Relaxed structures: P63/mmc MoS2(0001) on C2/c SrAl4O7(110)

10 cells of MoS2(0001) on 2 of SrAl4O7(110), with [5-4-10] along [1-12]; the film is strained by +1.9% and −4.2% in the plane and +1.3% along its normal. The learned potential PET-MAD placed the film on the substrate, for up to three pairs of terminations. DFT then relaxed up to 6 Å on each side of the interface, with the rest of the substrate held and the rest of the film rigid, and the same atoms of each slab alone.

The interface (48 Al, 40 Mo, 84 O, 80 S and 12 Sr atoms), relaxed in r2SCAN+rVV10:
264
Lattice="3.7329 7.7044 0 -7.3353 7.7044 0 0 0 60.48" pbc="T T F"
O -2.519 6.036 7.812
O -4.32 13.74 7.812
Al -1.077 5.313 8.262
O -4.925 9.679 8.329
O 0.609 9.679 8.329
Al -2.879 13.017 8.262
O -5.344 6.394 8.464
O 0.19 6.394 8.464
Sr -6.881 8.518 8.579
Sr -1.347 8.518 8.579
O -1.03 3.835 9.137
Al -3.736 6.119 9.076
Al 1.798 6.119 9.076
O -2.831 11.539 9.137
Al -2.672 3.027 9.56
Al -4.473 10.732 9.56
O -3.801 4.457 9.823
O 1.733 4.457 9.823
O -3.11 7.379 10.091
O 2.425 7.379 10.091
Al 0.189 3.785 10.491
Al -1.612 11.49 10.491
O 0.525 2.111 10.759
O -1.277 9.815 10.759
O -2.227 2.392 11.143
O -4.028 10.097 11.143
Al -3.666 8.4 11.367
Al 1.868 8.4 11.367
O -0.354 4.804 11.756
O -2.155 12.509 11.756
O -5.25 7.725 11.918
O 0.284 7.725 11.918
Al -6.433 9.019 12.26
Al -0.899 9.019 12.26
Al -5.342 6.133 12.719
Al 0.192 6.133 12.719
O -2.488 8.301 12.728
O 3.046 8.301 12.728
Sr -2.219 3.866 13.196
Sr -4.02 11.571 13.196
O -3.771 5.87 13.433
O 1.763 5.87 13.433
O -5.887 9.938 13.608
O -0.353 9.938 13.608
O -1.004 6.279 14.001
Al -2.578 7.034 13.992
Al 2.956 7.034 13.992
O -2.805 13.984 14.001
Al 0.907 2.703 15.182
O -0.667 3.458 15.172
Al -0.894 10.408 15.182
O -2.468 11.162 15.172
O -3.119 7.504 15.566
O 2.415 7.504 15.566
O -3.434 3.868 15.74
O -5.235 11.572 15.74
Sr -4.986 5.871 15.977
Sr 0.548 5.871 15.977
O -6.521 9.138 16.442
O -0.987 9.138 16.442
Al -1.86 3.62 16.453
Al -3.661 11.325 16.453
Al -2.576 8.423 16.916
Al 2.958 8.423 16.916
O -3.754 9.727 17.259
O 1.78 9.727 17.259
O -1.319 4.965 17.396
O -3.12 12.669 17.396
Al -5.343 9.051 17.788
Al 0.191 9.051 17.788
O -4.986 7.37 18.056
O 0.548 7.37 18.056
O -2.219 7.637 18.427
O 3.315 7.637 18.427
Al -1.861 5.956 18.695
Al -3.662 13.66 18.695
O -5.886 10.043 19.087
O -0.352 10.043 19.087
O -3.451 5.28 19.224
O 2.083 5.28 19.224
Al -4.628 6.585 19.567
Al 0.906 6.585 19.567
O -0.684 5.869 20.041
Al -5.345 11.387 20.03
Al 0.189 11.387 20.03
O -2.485 13.574 20.041
Sr -0.418 1.432 20.506
Sr -2.219 9.136 20.506
O -1.97 3.435 20.743
O -3.771 11.14 20.743
O -4.086 7.504 20.917
O 1.448 7.504 20.917
O 0.797 3.845 21.311
Al -0.776 4.6 21.302
O -1.004 11.549 21.311
Al -2.578 12.304 21.302
Al -4.627 7.973 22.491
Al 0.907 7.973 22.491
O -6.201 8.728 22.482
O -0.667 8.728 22.482
O -1.318 5.069 22.875
O -3.119 12.774 22.875
O -3.434 9.138 23.05
O 2.1 9.138 23.05
Sr -3.185 3.437 23.287
Sr -4.986 11.141 23.287
O -4.693 6.686 23.735
O 0.835 6.691 23.729
Al -0.059 1.18 23.766
Al -1.862 8.887 23.772
Al -0.758 5.999 24.204
Al -2.552 13.689 24.214
O -1.942 7.286 24.574
O -3.727 14.988 24.558
O 0.475 2.513 24.733
O -1.319 10.217 24.743
Al -3.533 6.596 25.107
Al 2.02 6.599 25.077
O 2.371 4.915 25.333
O -3.184 4.91 25.384
O -0.387 5.208 25.698
O -2.18 12.914 25.723
Al -0.074 3.536 26.001
Al -1.861 11.237 26.022
O 1.486 7.625 26.344
O -4.101 7.631 26.36
O -1.638 2.872 26.619
O -3.44 10.577 26.609
Al -4.573 11.971 26.917
Al -2.786 4.249 26.966
Al 2.022 8.927 27.347
O 1.119 3.524 27.365
Al -3.549 8.938 27.352
O -0.685 11.171 27.414
Sr -0.436 6.622 27.737
Sr -5.966 6.658 27.798
O -1.965 8.66 28.023
O -0.14 1.025 28.08
O -2.256 5.263 28.213
O -4.05 12.982 28.169
Al -0.717 9.736 28.4
Al -6.258 9.86 28.43
O 0.761 8.946 28.544
O -4.791 9.033 28.573
S 0.698 3.156 30.859
S -2.264 3.971 30.894
S -0.03 6.292 30.907
S -2.99 7.057 30.91
S 2.209 8.558 30.935
S -0.777 9.414 30.945
S -3.68 10.159 30.94
S -1.482 12.46 30.93
S -4.399 13.22 30.926
S -5.945 7.792 30.967
Mo -1.042 2.656 32.464
Mo 1.206 4.978 32.455
Mo -1.759 5.744 32.464
Mo -4.693 6.52 32.507
Mo 3.409 7.276 32.531
Mo 0.478 8.073 32.472
Mo -2.487 8.835 32.497
Mo -5.411 9.598 32.48
Mo -0.238 11.172 32.497
Mo -3.199 11.923 32.515
S 0.685 3.203 34.016
S -2.238 3.973 34.046
S -0.026 6.279 34.021
S -0.747 9.373 34.046
S -2.961 7.044 34.058
S -5.918 7.831 34.072
S 2.181 8.604 34.063
S -3.707 10.13 34.07
S -1.465 12.453 34.076
S -4.448 13.2 34.077
S -1.018 2.645 37.133
S 1.209 4.956 37.133
S -1.738 5.727 37.133
S -4.685 6.497 37.133
S 3.436 7.267 37.133
S 0.489 8.038 37.133
S -2.459 8.808 37.133
S -5.406 9.579 37.133
S -0.232 11.12 37.133
S -3.179 11.89 37.133
Mo 0.706 3.174 38.698
Mo -2.241 3.945 38.698
Mo -0.014 6.256 38.698
Mo -2.962 7.027 38.698
Mo -5.909 7.797 38.698
Mo 2.212 8.568 38.698
Mo -0.735 9.338 38.698
Mo -3.682 10.108 38.698
Mo -1.455 12.42 38.698
Mo -4.402 13.19 38.698
S -1.018 2.644 40.264
S 1.209 4.956 40.264
S -1.738 5.726 40.264
S -4.685 6.496 40.264
S 3.436 7.267 40.264
S 0.489 8.037 40.264
S -2.459 8.808 40.264
S -5.406 9.578 40.264
S -0.232 11.119 40.264
S -3.179 11.89 40.264
S 0.709 3.169 43.415
S -2.238 3.939 43.415
S -0.011 6.251 43.415
S -2.959 7.021 43.415
S -5.906 7.791 43.415
S 2.215 8.562 43.415
S -0.732 9.332 43.415
S -3.679 10.103 43.415
S -1.452 12.414 43.415
S -4.4 13.185 43.415
Mo -1.016 2.638 44.98
Mo 1.211 4.95 44.98
Mo -1.736 5.72 44.98
Mo -4.683 6.491 44.98
Mo 3.438 7.261 44.98
Mo 0.491 8.031 44.98
Mo -2.457 8.802 44.98
Mo -5.404 9.572 44.98
Mo -0.23 11.113 44.98
Mo -3.177 11.884 44.98
S 0.709 3.169 46.546
S -2.238 3.94 46.546
S -0.012 6.251 46.546
S -2.959 7.021 46.546
S -5.906 7.792 46.546
S 2.215 8.562 46.546
S -0.732 9.333 46.546
S -3.679 10.103 46.546
S -1.453 12.415 46.546
S -4.4 13.185 46.546
S -1.002 2.647 49.603
S 1.225 4.958 49.603
S -1.722 5.728 49.603
S -4.67 6.499 49.603
S 3.451 7.269 49.603
S 0.504 8.04 49.603
S -2.443 8.81 49.603
S -5.39 9.581 49.603
S -0.216 11.121 49.603
S -3.163 11.892 49.603
Mo 0.722 3.176 51.169
Mo -2.225 3.946 51.169
Mo 0.001 6.258 51.169
Mo -2.946 7.028 51.169
Mo -5.893 7.798 51.169
Mo 2.228 8.569 51.169
Mo -0.719 9.339 51.169
Mo -3.667 10.11 51.169
Mo -1.44 12.421 51.169
Mo -4.387 13.192 51.169
S -1.001 2.648 52.734
S 1.226 4.959 52.734
S -1.722 5.729 52.734
S -4.669 6.5 52.734
S 3.452 7.27 52.734
S 0.505 8.041 52.734
S -2.442 8.811 52.734
S -5.389 9.582 52.734
S -0.216 11.122 52.734
S -3.163 11.893 52.734

The strained slab of P63/mmc MoS2(0001) alone (40 Mo and 80 S atoms), relaxed in r2SCAN+rVV10:
120
Lattice="3.7329 7.7044 0 -7.3353 7.7044 0 0 0 35.84" pbc="T T F"
S 0.731 3.201 7.026
S -2.215 3.971 7.025
S 0.011 6.283 7.026
S -2.936 7.053 7.025
S -5.883 7.823 7.025
S 2.238 8.594 7.025
S -0.709 9.364 7.025
S -3.656 10.135 7.025
S -1.43 12.447 7.025
S -4.376 13.217 7.025
Mo -0.993 2.671 8.591
Mo 1.234 4.982 8.59
Mo -1.713 5.752 8.591
Mo -4.66 6.523 8.591
Mo 3.461 7.293 8.591
Mo 0.514 8.063 8.591
Mo -2.433 8.834 8.59
Mo -5.381 9.604 8.59
Mo -0.207 11.145 8.591
Mo -3.154 11.916 8.591
S 0.733 3.204 10.156
S -2.215 3.974 10.156
S 0.012 6.285 10.156
S -2.935 7.056 10.156
S -5.882 7.827 10.155
S 2.238 8.597 10.156
S -0.709 9.367 10.155
S -3.656 10.137 10.155
S -1.429 12.449 10.156
S -4.376 13.22 10.156
S -0.978 2.674 13.213
S 1.249 4.986 13.213
S -1.698 5.756 13.213
S -4.646 6.527 13.213
S 3.475 7.297 13.213
S 0.528 8.068 13.213
S -2.419 8.838 13.213
S -5.366 9.608 13.213
S -0.192 11.149 13.213
S -3.139 11.92 13.213
Mo 0.746 3.204 14.779
Mo -2.201 3.974 14.779
Mo 0.025 6.286 14.779
Mo -2.922 7.056 14.779
Mo -5.869 7.827 14.779
Mo 2.252 8.597 14.779
Mo -0.695 9.368 14.779
Mo -3.642 10.138 14.779
Mo -1.416 12.449 14.779
Mo -4.363 13.22 14.779
S -0.978 2.674 16.345
S 1.249 4.985 16.345
S -1.698 5.756 16.345
S -4.646 6.526 16.345
S 3.475 7.297 16.345
S 0.528 8.067 16.345
S -2.419 8.838 16.345
S -5.366 9.608 16.345
S -0.192 11.149 16.345
S -3.139 11.919 16.345
S 0.749 3.198 19.496
S -2.199 3.969 19.496
S 0.028 6.28 19.496
S -2.919 7.051 19.496
S -5.866 7.821 19.496
S 2.255 8.591 19.496
S -0.692 9.362 19.496
S -3.639 10.132 19.496
S -1.413 12.444 19.496
S -4.36 13.214 19.496
Mo -0.976 2.668 21.061
Mo 1.251 4.979 21.061
Mo -1.696 5.75 21.061
Mo -4.644 6.52 21.061
Mo 3.477 7.291 21.061
Mo 0.53 8.061 21.061
Mo -2.417 8.832 21.061
Mo -5.364 9.602 21.061
Mo -0.19 11.143 21.061
Mo -3.137 11.913 21.061
S 0.749 3.199 22.627
S -2.199 3.969 22.627
S 0.028 6.28 22.627
S -2.919 7.051 22.627
S -5.866 7.821 22.627
S 2.255 8.592 22.627
S -0.692 9.362 22.627
S -3.64 10.133 22.627
S -1.413 12.444 22.627
S -4.36 13.214 22.627
S -0.962 2.676 25.684
S 1.264 4.987 25.684
S -1.683 5.758 25.684
S -4.63 6.528 25.684
S 3.491 7.299 25.684
S 0.544 8.069 25.684
S -2.403 8.84 25.684
S -5.35 9.61 25.684
S -0.177 11.151 25.684
S -3.124 11.921 25.684
Mo 0.761 3.205 27.249
Mo -2.186 3.976 27.249
Mo 0.041 6.287 27.249
Mo -2.906 7.058 27.249
Mo -5.853 7.828 27.249
Mo 2.268 8.599 27.249
Mo -0.68 9.369 27.249
Mo -3.627 10.139 27.249
Mo -1.4 12.451 27.249
Mo -4.347 13.221 27.249
S -0.962 2.677 28.815
S 1.265 4.989 28.815
S -1.682 5.759 28.815
S -4.629 6.529 28.815
S 3.492 7.3 28.815
S 0.545 8.07 28.815
S -2.402 8.841 28.815
S -5.35 9.611 28.815
S -0.176 11.152 28.815
S -3.123 11.923 28.815
